Relaxed structures from a DFT study of these cases:
- an O vacancy with added 2 F near the interface of amorphous Al2O3 on bixbyite In2O3(001)
- an O vacancy near the interface of amorphous Al2O3 on bixbyite In2O3(001)

They can include metastable forms and reference structures, such as a clean host or a free molecule. Learned potentials proposed many of the starting structures, and made any amorphous part.

A periodic cell (Al44F2In48O137), relaxed in r2SCAN:
231
Lattice="10.1571 0 0 0 10.1571 0 0 0 26.5713" pbc="T T T"
O 6.492 4.031 0.126
O 1.96 4.526 0.242
O 3.879 9.476 0.349
In 2.677 7.767 0.94
In 7.875 2.696 1.115
In 0.088 4.967 1.059
In 7.597 7.756 1.135
In 0.211 9.83 1.059
In 5.288 0.576 1.249
In 2.704 2.801 1.219
In 5.338 5.436 1.243
O 9.313 1.241 2.092
O 1.198 6.439 2.132
O 6.308 9.099 2.134
O 4.199 4.039 2.227
O 4.004 6.796 2.331
O 1.719 9.168 2.408
O 3.658 1.347 2.542
O 8.743 4.14 2.475
O 6.787 6.339 2.517
O 9.071 8.66 2.464
O 6.503 1.744 2.626
O 1.371 3.638 2.67
In 7.826 0.123 3.319
In 2.654 5.248 3.308
In 0.481 7.764 3.642
In 9.977 2.677 3.672
In 5.517 7.761 3.663
In 4.913 2.682 3.758
In 2.661 0.158 3.982
In 7.79 5.227 4.05
O 1.347 1.707 4.827
O 6.441 3.68 4.825
O 9.105 6.813 4.796
O 4.004 8.729 4.754
O 8.742 1.272 4.866
O 3.654 4.142 4.905
O 1.73 6.36 4.874
O 6.79 9.193 4.853
O 6.319 6.44 5.232
O 1.249 9.114 5.206
O 4.099 1.336 5.276
O 9.206 4.032 5.254
In 0.154 0.5 6.22
In 2.685 2.705 6.221
In 7.777 2.696 6.225
In 5.221 4.899 6.236
In 0.157 5.587 6.209
In 2.673 7.782 6.208
In 7.754 7.781 6.204
In 5.229 9.967 6.204
O 6.338 1.36 7.186
O 1.263 4.048 7.199
O 4.101 6.444 7.185
O 9.18 9.124 7.173
O 8.732 6.361 7.547
O 3.645 9.209 7.548
O 1.718 1.283 7.58
O 9.113 1.73 7.643
O 6.798 4.121 7.557
O 1.337 6.82 7.634
O 6.414 8.752 7.626
O 4.025 3.662 7.673
In 7.752 0.169 8.408
In 2.679 5.245 8.414
In 4.864 7.799 8.748
In 9.956 7.791 8.743
In 0.497 2.706 8.761
In 5.571 2.691 8.776
In 2.686 0.174 9.108
In 7.774 5.242 9.083
O 6.419 6.822 9.829
O 4.021 1.73 9.934
O 9.114 3.667 9.874
O 3.624 6.389 9.937
O 1.331 8.765 9.867
O 8.737 9.219 9.937
O 6.788 1.269 9.965
O 1.709 4.144 9.977
O 6.372 4.053 10.299
O 9.203 6.441 10.319
O 4.096 9.149 10.339
O 1.251 1.374 10.35
In 5.231 5.587 11.237
In 2.678 2.711 11.33
In 7.782 2.709 11.287
In 0.136 4.889 11.305
In 2.656 7.813 11.284
In 7.757 7.792 11.261
In 0.123 10.006 11.303
In 5.178 0.525 11.368
O 4.141 4.046 12.176
O 6.348 9.129 12.24
O 9.197 1.394 12.383
O 1.207 6.444 12.367
O 8.741 4.13 12.644
O 6.807 6.356 12.576
O 4.004 6.835 12.627
O 1.666 9.191 12.628
O 6.42 1.799 12.669
O 1.35 3.675 12.746
O 9.091 8.785 12.676
O 3.582 1.379 12.823
In 7.707 0.147 13.429
In 2.715 5.28 13.409
In 5.523 7.681 13.79
In 4.913 2.757 13.869
In 9.996 2.783 13.934
In 0.415 7.752 13.859
In 2.539 0.097 14.22
In 7.877 5.336 14.156
O 4.348 9.321 14.447
O 3.811 4.26 14.834
O 8.836 7.079 14.847
O 6.836 9.046 15.047
O 1.108 1.5 15.113
O 6.727 3.627 15.076
O 8.671 1.165 15.184
O 6.09 6.194 15.236
O 5.76 1.332 15.299
O 9.369 4.262 15.34
O 2.157 6.334 15.261
O 1.095 9.047 15.389
Al 7.251 2.07 15.799
Al 5.326 9.871 15.801
Al 7.984 8.106 16.003
Al 10.139 0.217 16.097
Al 6.025 4.788 16.259
Al 3.063 4.978 16.311
F 3.309 1.403 16.365
O 1.587 3.952 16.415
F 3.496 8.363 16.553
Al 0.085 4.909 16.734
Al 1.976 7.477 16.72
Al 1.821 2.214 16.77
O 9.127 9.111 16.918
O 4.646 4.119 17.129
O 0.189 6.628 17.182
O 7.466 4.9 17.389
O 7.056 7.601 17.39
O 0.606 1.128 17.54
O 5.633 9.862 17.524
O 7.34 2.085 17.558
O 2.868 6.086 17.725
O 1.448 8.591 18.097
O 9.784 4.011 18.325
Al 9.894 8.116 18.335
Al 8.024 3.5 18.416
Al 7.58 6.32 18.435
O 2.432 2.833 18.471
Al 4.17 3.224 18.565
Al 5.829 8.299 18.609
Al 6.503 0.817 18.69
O 4.157 8.026 19.143
Al 0.735 0.694 19.276
O 4.999 1.81 19.356
Al 1.088 3.62 19.395
Al 3.404 6.251 19.447
O 6.186 6.584 19.415
Al 2.592 8.742 19.416
O 8.904 6.943 19.455
O 6.779 9.421 19.617
O 9.704 9.54 19.606
O 6.944 3.918 19.722
O 4.293 4.565 19.686
O 2.443 0.306 19.799
O 7.704 1.445 20.03
O 0.283 2.204 20.162
O 2.09 7.314 20.323
O 1.894 4.843 20.367
Al 5.943 5.301 20.612
Al 8.216 9.841 20.654
Al 3.931 1.029 20.778
Al 6.501 2.564 20.913
O 4.283 6.246 21.258
Al 8.569 6.788 21.259
O 3.105 2.486 21.536
Al 3.681 4.257 21.455
Al 9.275 2.271 21.573
O 5.537 1.228 21.73
O 7.311 5.679 21.743
Al 1.656 6.179 21.67
O 5.456 3.937 21.8
O 7.894 8.374 21.798
O 3.732 9.503 21.782
O 9.164 0.541 22.019
O 10.046 6.121 22.02
O 7.767 2.95 22.106
Al 3.992 7.73 22.2
O 0.161 3.393 22.518
Al 1.837 2.852 22.838
O 2.53 4.672 22.796
O 1.486 0.972 22.945
O 2.402 7.362 22.878
Al 6.934 4.233 23.087
Al 2.93 0.002 23.208
Al 6.946 8.295 23.342
Al -0.001 0.077 23.398
Al 9.946 4.956 23.412
Al 5.732 1.189 23.476
O 5.222 7.748 23.495
O 0.11 8.574 23.954
O 6.903 10.023 23.981
O 4.111 0.925 24.126
O 6.17 2.729 24.169
O 8.425 4.663 24.179
O 6.119 5.393 24.169
O 7.95 7.372 24.435
O 1.669 3.121 24.619
O 0.845 5.876 24.57
Al 1.758 7.714 24.55
O 2.491 9.364 24.667
O 9.493 1.052 24.786
Al 4.834 6.37 24.89
Al 2.338 4.856 25.107
O 4.124 4.596 25.34
Al 7.486 5.793 25.264
Al 7.925 0.352 25.376
O 3.143 6.826 25.446
Al 9.45 7.767 25.39
Al 0.47 2.241 25.582
Al 5.28 3.275 25.581
Al 3.235 0.478 25.754
O 6.027 6.744 26.288
O 0.877 8.074 26.326
O 8.611 9.145 26.306
O 4.229 2.012 26.435
O 1.595 1.167 26.542
O 6.948 1.173 26.524
O 8.792 6.339 26.543
O 9.593 3.222 26.559

A periodic cell (Al44F2In48O137), relaxed in r2SCAN:
231
Lattice="10.1571 0 0 0 10.1571 0 0 0 26.5713" pbc="T T T"
O 1.57 1.099 0
O 6.562 4.036 0.124
O 1.95 4.542 0.204
O 3.863 9.434 0.323
In 2.646 7.733 0.922
In 0.085 4.956 1.027
In 7.872 2.683 1.145
In 7.58 7.724 1.142
In 0.2 9.804 1.074
In 2.706 2.809 1.183
In 5.284 5.403 1.174
In 5.261 0.542 1.251
O 9.302 1.219 2.1
O 1.182 6.417 2.126
O 6.295 9.076 2.134
O 4.199 4.008 2.228
O 3.982 6.768 2.301
O 1.712 9.134 2.409
O 3.645 1.324 2.531
O 8.761 4.128 2.481
O 6.753 6.294 2.498
O 9.06 8.63 2.466
O 6.494 1.712 2.63
O 1.376 3.612 2.65
In 7.817 0.097 3.322
In 2.651 5.22 3.295
In 0.478 7.735 3.642
In 5.508 7.716 3.647
In 9.988 2.656 3.668
In 4.907 2.655 3.752
In 2.664 0.129 3.972
In 7.783 5.2 4.035
O 4.008 8.694 4.744
O 1.353 1.681 4.827
O 6.444 3.646 4.823
O 9.107 6.779 4.79
O 6.792 9.155 4.848
O 8.749 1.241 4.865
O 3.653 4.113 4.905
O 1.733 6.327 4.867
O 6.323 6.408 5.227
O 1.26 9.083 5.205
O 4.105 1.301 5.271
O 9.21 4.003 5.251
In 0.164 0.469 6.213
In 2.696 2.671 6.219
In 7.787 2.663 6.218
In 5.231 4.862 6.23
In 0.166 5.551 6.202
In 2.685 7.746 6.198
In 7.763 7.747 6.197
In 5.241 9.933 6.195
O 6.351 1.325 7.185
O 1.274 4.014 7.204
O 4.111 6.406 7.175
O 9.196 9.089 7.164
O 8.749 6.329 7.54
O 3.662 9.171 7.541
O 1.737 1.245 7.583
O 9.13 1.7 7.641
O 6.812 4.086 7.556
O 1.356 6.782 7.628
O 6.43 8.72 7.621
O 4.04 3.62 7.676
In 7.772 0.136 8.399
In 2.693 5.204 8.413
In 4.885 7.756 8.733
In 9.984 7.758 8.732
In 0.521 2.664 8.762
In 5.593 2.655 8.776
In 2.715 0.135 9.104
In 7.802 5.2 9.073
O 6.444 6.779 9.81
O 9.14 3.621 9.882
O 3.65 6.347 9.921
O 1.363 8.725 9.876
O 8.773 9.188 9.921
O 6.821 1.238 9.964
O 4.047 1.693 9.951
O 1.74 4.09 9.99
O 6.404 4.009 10.3
O 9.237 6.396 10.304
O 4.13 9.115 10.332
O 1.281 1.33 10.355
In 5.259 5.537 11.216
In 7.792 7.754 11.224
In 7.818 2.672 11.302
In 0.163 4.838 11.302
In 2.704 7.779 11.28
In 0.159 9.965 11.304
In 5.22 0.495 11.363
In 2.697 2.642 11.358
O 4.165 3.987 12.18
O 6.395 9.098 12.205
O 1.241 6.399 12.331
O 9.249 1.352 12.406
O 6.874 6.294 12.54
O 4.059 6.77 12.59
O 9.121 8.743 12.647
O 6.455 1.774 12.674
O 8.795 4.08 12.67
O 1.705 9.149 12.655
O 1.384 3.622 12.774
O 3.624 1.304 12.881
In 7.745 0.114 13.427
In 2.738 5.259 13.378
In 5.631 7.627 13.734
In 0.438 7.714 13.813
In 4.923 2.769 13.868
In 10.05 2.728 13.985
In 7.934 5.304 14.162
In 2.614 10.143 14.287
O 4.34 8.995 14.524
O 3.82 4.319 14.848
O 8.879 7.072 14.85
O 6.87 9.078 15.012
O 6.705 3.611 15.088
O 8.731 1.198 15.196
O 1.267 1.499 15.246
O 6.199 6.204 15.218
O 2.11 6.421 15.213
O 5.718 1.308 15.254
O 9.383 4.208 15.38
O 1.075 8.971 15.422
Al 7.229 2.034 15.78
Al 5.185 9.891 15.817
Al 7.995 8.13 15.974
Al 0.047 0.236 16.158
Al 6.059 4.823 16.26
Al 3.082 5.099 16.299
F 3.433 10.118 16.387
O 1.592 4.077 16.511
Al 1.644 7.421 16.672
Al 0.005 4.871 16.818
Al 1.829 2.339 16.914
F 3.593 2.254 16.851
O 9.115 9.155 16.929
O 4.653 4.434 17.209
O 0.083 6.611 17.23
O 7.519 4.898 17.377
O 7.102 7.611 17.381
O 7.296 2.115 17.535
O 5.765 9.873 17.477
O 0.599 1.194 17.608
O 2.892 6.343 17.613
O 1.379 8.644 17.994
O 9.738 4.042 18.44
Al 7.539 6.306 18.432
Al 9.8 8.213 18.379
Al 4.058 3.261 18.464
Al 7.984 3.484 18.456
Al 5.894 8.372 18.556
Al 6.466 0.867 18.679
O 2.279 2.958 18.663
O 4.17 8.196 18.957
O 4.946 1.864 19.333
Al 3.629 6.421 19.323
O 6.052 6.58 19.302
Al 2.576 8.825 19.258
Al 0.698 0.792 19.35
O 8.814 7.014 19.476
Al 0.996 3.693 19.598
O 6.76 9.465 19.64
O 6.869 3.985 19.698
O 4.145 4.615 19.68
O 9.684 9.599 19.651
O 2.404 0.339 19.775
O 7.648 1.514 19.985
O 2.111 7.349 20.122
O 0.203 2.241 20.279
Al 5.859 5.334 20.59
O 1.777 4.83 20.704
Al 8.163 9.931 20.682
Al 3.908 1.078 20.755
Al 6.458 2.622 20.891
O 4.313 6.382 21.18
Al 8.458 6.872 21.27
O 3.052 2.477 21.536
Al 3.587 4.272 21.494
Al 1.492 6.425 21.479
O 5.523 1.267 21.718
Al 9.288 2.336 21.725
O 7.217 5.751 21.708
O 5.403 3.977 21.767
O 7.825 8.452 21.819
O 3.713 9.526 21.762
O 9.953 6.229 21.994
O 9.09 0.595 22.071
O 7.748 3.036 22.073
Al 3.979 7.769 22.21
O 0.208 3.442 22.63
O 2.336 7.358 22.767
O 1.437 0.962 22.94
Al 1.9 2.837 22.954
Al 6.874 4.282 23.065
O 2.824 4.478 23.12
Al 2.896 0.017 23.181
Al 10.119 0.072 23.413
Al 9.922 5.028 23.397
Al 6.895 8.341 23.369
Al 5.685 1.22 23.469
O 5.18 7.786 23.521
O 0.082 8.563 23.938
O 6.851 10.059 24.001
O 4.062 0.944 24.109
O 8.386 4.72 24.131
O 6.133 2.762 24.152
O 6.071 5.422 24.158
O 7.916 7.401 24.43
O 0.871 5.867 24.512
Al 1.728 7.671 24.505
O 2.485 9.325 24.618
O 1.701 3.007 24.724
O 9.461 1.037 24.802
Al 4.831 6.404 24.915
Al 2.418 4.797 25.04
Al 7.459 5.807 25.258
Al 7.888 0.357 25.396
O 3.128 6.804 25.361
Al 9.419 7.785 25.392
Al 0.449 2.192 25.626
Al 5.323 3.247 25.634
O 4.209 4.63 25.601
Al 3.206 0.444 25.741
O 6.037 6.771 26.288
O 0.863 8.057 26.302
O 8.584 9.15 26.319
O 4.225 1.976 26.433
O 6.907 1.197 26.522
O 8.787 6.34 26.518
O 9.574 3.2 26.567

A periodic cell (Al44F2In48O137), relaxed in r2SCAN:
231
Lattice="10.1571 0 0 0 10.1571 0 0 0 26.5713" pbc="T T T"
O 1.571 1.099 0
O 6.565 4.039 0.122
O 1.95 4.542 0.204
O 3.864 9.435 0.323
In 2.647 7.734 0.923
In 0.086 4.956 1.028
In 7.873 2.684 1.145
In 7.58 7.725 1.142
In 0.2 9.804 1.074
In 2.707 2.809 1.184
In 5.285 5.403 1.174
In 5.262 0.543 1.251
O 9.303 1.219 2.1
O 1.183 6.418 2.126
O 6.295 9.077 2.134
O 4.2 4.009 2.228
O 3.983 6.768 2.302
O 1.712 9.134 2.409
O 3.645 1.325 2.531
O 8.761 4.128 2.48
O 6.753 6.294 2.498
O 9.061 8.631 2.466
O 6.494 1.713 2.629
O 1.377 3.613 2.65
In 7.817 0.098 3.323
In 2.652 5.22 3.296
In 0.478 7.735 3.642
In 5.509 7.716 3.647
In 9.988 2.657 3.668
In 4.907 2.655 3.752
In 2.665 0.129 3.972
In 7.783 5.2 4.036
O 4.008 8.694 4.744
O 1.354 1.681 4.826
O 6.445 3.646 4.823
O 9.107 6.779 4.79
O 6.792 9.156 4.848
O 8.75 1.241 4.865
O 3.654 4.113 4.905
O 1.733 6.327 4.867
O 6.324 6.408 5.227
O 1.26 9.083 5.204
O 4.105 1.301 5.271
O 9.21 4.003 5.251
In 0.164 0.47 6.213
In 2.697 2.671 6.219
In 7.787 2.664 6.218
In 5.231 4.862 6.231
In 0.166 5.551 6.202
In 2.685 7.746 6.198
In 7.763 7.747 6.197
In 5.241 9.933 6.195
O 6.351 1.325 7.184
O 1.274 4.014 7.204
O 4.111 6.406 7.175
O 9.196 9.089 7.164
O 8.749 6.329 7.54
O 3.662 9.171 7.541
O 1.737 1.245 7.583
O 9.13 1.7 7.641
O 6.812 4.086 7.556
O 1.356 6.783 7.628
O 6.43 8.721 7.621
O 4.041 3.62 7.676
In 7.772 0.136 8.4
In 2.693 5.204 8.413
In 4.885 7.756 8.733
In 9.983 7.758 8.732
In 0.521 2.664 8.762
In 5.593 2.655 8.776
In 2.715 0.135 9.104
In 7.802 5.2 9.073
O 6.444 6.778 9.81
O 9.139 3.621 9.882
O 3.65 6.347 9.921
O 1.363 8.725 9.876
O 8.773 9.188 9.921
O 6.821 1.238 9.964
O 4.046 1.693 9.951
O 1.74 4.09 9.99
O 6.403 4.009 10.3
O 9.236 6.395 10.304
O 4.13 9.115 10.332
O 1.281 1.329 10.355
In 5.259 5.537 11.216
In 7.791 7.754 11.224
In 7.817 2.671 11.302
In 0.162 4.838 11.302
In 2.703 7.779 11.281
In 0.158 9.965 11.304
In 5.219 0.495 11.363
In 2.697 2.641 11.358
O 4.165 3.987 12.18
O 6.395 9.098 12.205
O 1.241 6.399 12.331
O 9.248 1.351 12.406
O 6.874 6.294 12.54
O 4.059 6.77 12.59
O 9.12 8.743 12.646
O 6.454 1.774 12.674
O 8.794 4.08 12.669
O 1.705 9.149 12.655
O 1.383 3.622 12.773
O 3.624 1.303 12.881
In 7.744 0.114 13.427
In 2.738 5.258 13.378
In 5.631 7.627 13.734
In 0.437 7.714 13.812
In 4.923 2.768 13.87
In 10.049 2.727 13.985
In 7.933 5.304 14.162
In 2.614 10.142 14.287
O 4.339 8.995 14.525
O 3.817 4.316 14.848
O 8.877 7.072 14.849
O 6.87 9.077 15.012
O 6.704 3.61 15.089
O 8.73 1.197 15.196
O 1.266 1.498 15.246
O 6.197 6.202 15.218
O 2.111 6.42 15.214
O 5.717 1.306 15.256
O 9.38 4.207 15.38
O 1.073 8.97 15.422
Al 7.229 2.033 15.78
Al 5.185 9.889 15.819
Al 7.996 8.13 15.974
Al 0.047 0.236 16.158
Al 6.059 4.823 16.261
Al 3.079 5.097 16.299
F 3.432 10.116 16.387
O 1.589 4.075 16.51
Al 1.641 7.419 16.671
Al 0.004 4.87 16.817
Al 1.829 2.338 16.913
F 3.593 2.253 16.85
O 9.115 9.156 16.93
O 4.651 4.435 17.208
O 0.079 6.61 17.228
O 7.519 4.897 17.378
O 7.103 7.609 17.381
O 7.295 2.113 17.535
O 5.763 9.869 17.48
O 0.599 1.193 17.608
O 2.883 6.336 17.616
O 1.38 8.643 17.994
O 9.737 4.041 18.441
Al 7.547 6.307 18.432
Al 9.802 8.215 18.38
Al 4.059 3.26 18.464
Al 7.983 3.483 18.456
Al 5.895 8.367 18.56
Al 6.465 0.865 18.68
O 2.28 2.959 18.663
O 4.17 8.186 18.957
O 4.946 1.863 19.333
Al 3.615 6.416 19.326
O 6.067 6.584 19.311
Al 2.578 8.824 19.256
Al 0.7 0.793 19.35
O 8.821 7.014 19.477
Al 0.997 3.694 19.598
O 6.76 9.465 19.641
O 6.869 3.984 19.698
O 4.146 4.616 19.679
O 9.686 9.601 19.651
O 2.407 0.338 19.773
O 7.648 1.513 19.985
O 2.107 7.352 20.124
O 0.204 2.242 20.279
Al 5.86 5.335 20.589
O 1.778 4.833 20.701
Al 8.164 9.931 20.682
Al 3.908 1.079 20.755
Al 6.459 2.621 20.892
O 4.31 6.38 21.179
Al 8.457 6.871 21.27
O 3.053 2.479 21.536
Al 3.589 4.274 21.494
Al 1.491 6.426 21.48
O 5.523 1.267 21.719
Al 9.289 2.336 21.725
O 7.218 5.749 21.712
O 5.404 3.977 21.767
O 7.826 8.452 21.82
O 3.714 9.526 21.762
O 9.952 6.228 21.995
O 9.091 0.595 22.071
O 7.749 3.035 22.073
Al 3.979 7.769 22.21
O 0.209 3.443 22.63
O 2.337 7.359 22.768
O 1.438 0.962 22.939
Al 1.901 2.837 22.954
Al 6.874 4.283 23.065
O 2.825 4.479 23.12
Al 2.897 0.017 23.181
Al 10.12 0.072 23.413
Al 9.922 5.028 23.398
Al 6.896 8.34 23.369
Al 5.686 1.22 23.469
O 5.181 7.785 23.52
O 0.082 8.563 23.939
O 6.852 10.058 24.001
O 4.063 0.944 24.109
O 8.387 4.719 24.132
O 6.133 2.762 24.152
O 6.071 5.422 24.159
O 7.916 7.4 24.431
O 0.871 5.867 24.513
Al 1.728 7.672 24.506
O 2.484 9.325 24.619
O 1.702 3.007 24.723
O 9.461 1.038 24.802
Al 4.831 6.405 24.915
Al 2.418 4.796 25.041
Al 7.459 5.805 25.26
Al 7.888 0.358 25.395
O 3.129 6.805 25.362
Al 9.419 7.785 25.393
Al 0.449 2.192 25.626
Al 5.324 3.248 25.634
O 4.209 4.631 25.602
Al 3.206 0.445 25.741
O 6.037 6.772 26.288
O 0.863 8.058 26.303
O 8.584 9.151 26.319
O 4.226 1.977 26.433
O 6.907 1.198 26.522
O 8.787 6.34 26.519
O 9.575 3.201 26.567

A periodic cell (Al44F2In48O137), relaxed in r2SCAN:
231
Lattice="10.1571 0 0 0 10.1571 0 0 0 26.5713" pbc="T T T"
O 6.511 4.056 0.116
O 1.965 4.536 0.26
O 3.885 9.482 0.341
In 2.679 7.779 0.952
In 7.882 2.709 1.118
In 0.092 4.974 1.078
In 7.606 7.764 1.148
In 0.217 9.842 1.069
In 5.293 0.581 1.25
In 2.71 2.806 1.232
In 5.345 5.444 1.25
O 9.315 1.252 2.086
O 1.205 6.45 2.137
O 6.311 9.105 2.134
O 4.209 4.041 2.226
O 4.009 6.8 2.331
O 1.726 9.175 2.407
O 3.664 1.346 2.539
O 8.746 4.146 2.478
O 6.795 6.343 2.522
O 9.08 8.669 2.468
O 6.51 1.75 2.619
O 1.371 3.649 2.673
In 7.829 0.129 3.323
In 2.661 5.252 3.315
In 9.98 2.681 3.679
In 0.486 7.766 3.652
In 5.525 7.761 3.671
In 4.921 2.68 3.76
In 2.673 0.152 3.986
In 7.793 5.226 4.06
O 1.352 1.698 4.807
O 6.448 3.677 4.822
O 9.111 6.811 4.796
O 4.007 8.719 4.755
O 8.748 1.271 4.862
O 3.66 4.137 4.899
O 1.733 6.355 4.88
O 6.798 9.189 4.851
O 6.324 6.436 5.235
O 1.258 9.105 5.205
O 4.109 1.327 5.266
O 9.209 4.031 5.258
In 0.16 0.491 6.216
In 2.687 2.694 6.208
In 7.778 2.69 6.232
In 5.225 4.891 6.239
In 0.161 5.585 6.221
In 2.677 7.769 6.22
In 7.765 7.778 6.208
In 5.236 9.959 6.207
O 6.342 1.35 7.177
O 1.269 4.039 7.189
O 4.103 6.426 7.192
O 9.194 9.114 7.179
O 1.735 1.264 7.539
O 8.738 6.359 7.547
O 3.656 9.192 7.541
O 9.116 1.717 7.633
O 6.794 4.114 7.554
O 6.424 8.739 7.622
O 4.024 3.642 7.661
O 1.344 6.807 7.654
In 7.767 0.153 8.416
In 2.68 5.209 8.429
In 0.505 2.691 8.744
In 4.885 7.777 8.745
In 5.548 2.671 8.772
In 9.959 7.787 8.769
In 2.688 0.155 9.092
In 7.775 5.242 9.077
O 9.111 3.667 9.841
O 6.762 1.25 9.932
O 3.659 6.339 9.934
O 6.43 6.816 9.854
O 1.342 8.752 9.89
O 3.997 1.711 9.955
O 1.721 4.09 9.985
O 8.738 9.204 9.959
O 1.237 1.338 10.259
O 6.364 4.043 10.276
O 9.199 6.427 10.327
O 4.119 9.119 10.317
In 7.768 2.711 11.25
In 2.688 7.744 11.242
In 5.205 0.508 11.338
In 0.143 4.855 11.286
In 5.252 5.551 11.253
In 7.771 7.782 11.287
In 2.625 2.595 11.409
In 0.177 10.012 11.362
O 4.133 3.989 12.167
O 9.038 1.353 12.271
O 1.228 6.384 12.308
O 6.309 9.1 12.306
O 6.42 1.827 12.632
O 8.783 4.081 12.645
O 6.832 6.327 12.602
O 4.048 6.802 12.638
O 9.126 8.778 12.7
O 1.785 8.965 12.683
F 1.236 1.196 12.846
O 1.368 3.718 12.772
O 3.765 1.255 12.884
In 7.699 0.159 13.409
In 2.735 5.252 13.37
In 4.957 2.768 13.848
In 0.457 7.688 13.809
In 5.524 7.65 13.837
In 10.08 2.638 13.883
In 7.923 5.274 14.143
In 2.577 0.034 14.191
O 3.84 4.282 14.83
O 8.905 7.002 14.85
O 4.222 9.07 14.935
O 6.909 9.01 15.035
O 6.716 3.63 15.078
O 8.777 1.145 15.163
O 5.901 1.288 15.219
O 2.131 6.329 15.236
O 1.254 1.416 15.31
O 6.145 6.21 15.276
O 9.347 4.081 15.368
O 1.15 8.912 15.464
Al 7.364 2.098 15.763
Al 5.489 9.88 15.813
Al 8.048 8.05 15.988
Al 0.084 0.181 16.16
Al 6.033 4.791 16.267
Al 3.066 4.987 16.291
O 1.603 3.953 16.477
F 3.492 1.63 16.641
Al 0.03 4.789 16.747
Al 1.668 7.341 16.675
Al 1.862 2.204 16.87
O 9.163 9.088 16.934
O 4.636 4.183 17.149
O 0.094 6.532 17.196
O 7.486 4.881 17.396
O 7.119 7.605 17.401
O 7.343 2.074 17.534
O 5.665 9.853 17.535
O 0.619 1.109 17.641
O 2.864 6.19 17.643
O 1.451 8.532 18.047
Al 8.002 3.467 18.44
O 9.758 3.968 18.366
Al 7.61 6.303 18.438
Al 9.86 8.158 18.398
Al 4.148 3.212 18.54
O 2.401 2.857 18.568
Al 5.879 8.296 18.612
Al 6.507 0.829 18.694
O 4.156 8.047 18.999
Al 0.736 0.731 19.365
O 4.998 1.816 19.357
Al 1.059 3.637 19.445
Al 3.41 6.274 19.4
O 6.2 6.595 19.398
Al 2.598 8.745 19.366
O 8.91 6.959 19.483
O 6.788 9.434 19.636
O 6.918 3.934 19.721
O 4.265 4.581 19.665
O 9.723 9.546 19.657
O 2.446 0.292 19.799
O 7.701 1.472 20.015
O 0.281 2.225 20.242
O 2.118 7.338 20.302
O 1.867 4.886 20.363
Al 5.932 5.328 20.61
Al 8.209 9.867 20.686
Al 3.941 1.038 20.781
Al 6.494 2.587 20.914
O 4.305 6.301 21.217
Al 8.566 6.808 21.286
Al 3.672 4.261 21.43
O 3.105 2.493 21.536
Al 9.281 2.301 21.641
O 5.548 1.246 21.734
O 7.305 5.696 21.74
Al 1.661 6.205 21.664
O 5.443 3.962 21.791
O 7.889 8.394 21.817
O 3.749 9.52 21.782
O 9.149 0.564 22.047
O 10.051 6.147 22.032
O 7.761 2.98 22.106
Al 4 7.748 22.208
O 0.167 3.42 22.567
O 2.542 4.693 22.771
O 1.485 0.987 22.941
Al 1.853 2.877 22.854
O 2.404 7.383 22.871
Al 6.928 4.26 23.091
Al 2.933 0.018 23.206
Al 0.006 0.088 23.415
Al 9.949 4.988 23.433
Al 6.943 8.313 23.364
Al 5.734 1.208 23.483
O 5.22 7.768 23.508
O 0.11 8.583 23.958
O 6.905 10.044 23.99
O 4.112 0.941 24.123
O 6.165 2.754 24.164
O 8.421 4.687 24.181
O 6.117 5.42 24.168
O 7.951 7.385 24.446
O 1.701 3.137 24.632
O 0.86 5.891 24.578
Al 1.759 7.728 24.555
O 2.491 9.379 24.663
O 9.502 1.071 24.794
Al 4.836 6.387 24.902
Al 2.351 4.879 25.139
Al 7.481 5.803 25.281
Al 7.932 0.371 25.385
O 4.135 4.613 25.358
O 3.142 6.834 25.445
Al 9.45 7.783 25.403
Al 0.485 2.261 25.59
Al 5.288 3.286 25.59
Al 3.239 0.492 25.756
O 6.029 6.758 26.295
O 0.883 8.089 26.326
O 8.614 9.163 26.313
O 4.235 2.023 26.436
O 1.603 1.178 26.544
O 6.945 1.199 26.516
O 8.797 6.353 26.55
O 9.6 3.242 26.555
